Relaxed crystal structures

Fe4AlB4 (Immm), relaxed in r2SCAN:
{"group": "Immm", "cell": {"a": 2.907, "b": 18.56, "c": 2.876}, "sites": [["Al", "2a", 0, 0, 0], ["Fe", "4h", 0, 0.2075, 0.5], ["Fe", "4g", 0, 0.4133, 0], ["B", "4g", 0, 0.1205, 0], ["B", "4h", 0, 0.3267, 0.5]]}

Fe4ZnB4 (Immm), relaxed in r2SCAN:
{"group": "Immm", "cell": {"a": 2.917, "b": 18.629, "c": 2.886}, "sites": [["Zn", "2a", 0, 0, 0], ["Fe", "4h", 0, 0.2089, 0.5], ["Fe", "4g", 0, 0.4098, 0], ["B", "4g", 0, 0.1198, 0], ["B", "4h", 0, 0.327, 0.5]]}

Cr4ZnB4 (Immm), relaxed in r2SCAN:
{"group": "Immm", "cell": {"a": 2.923, "b": 18.887, "c": 2.958}, "sites": [["Zn", "2a", 0, 0, 0], ["Cr", "4h", 0, 0.2073, 0.5], ["Cr", "4g", 0, 0.4124, 0], ["B", "4g", 0, 0.1217, 0], ["B", "4h", 0, 0.3262, 0.5]]}

Fe4ZnB4 (Pmmn), relaxed in r2SCAN:
{"group": "Pmmn", "origin": 2, "cell": {"a": 2.917, "b": 2.89, "c": 18.573}, "sites": [["Zn", "2a", 0.25, 0.25, 0.044], ["Fe", "2a", 0.25, 0.25, 0.8658], ["Fe", "2b", 0.25, 0.75, 0.2533], ["Fe", "2b", 0.25, 0.75, 0.6628], ["Fe", "2a", 0.25, 0.25, 0.4569], ["B", "2a", 0.25, 0.25, 0.1649], ["B", "2b", 0.25, 0.75, 0.782], ["B", "2b", 0.25, 0.75, 0.3709], ["B", "2a", 0.25, 0.25, 0.5748]]}

Fe4ZnB4 (P-4m2), relaxed in r2SCAN:
{"group": "P-4m2", "cell": {"a": 2.906, "c": 18.666}, "sites": [["Zn", "2g", 0, 0.5, 0.0439], ["Fe", "2g", 0, 0.5, 0.8666], ["Fe", "2e", 0, 0, 0.2526], ["Fe", "2f", 0.5, 0.5, 0.3361], ["Fe", "2g", 0, 0.5, 0.5423], ["B", "2g", 0, 0.5, 0.164], ["B", "2f", 0.5, 0.5, 0.217], ["B", "2e", 0, 0, 0.3703], ["B", "2g", 0, 0.5, 0.4242]]}
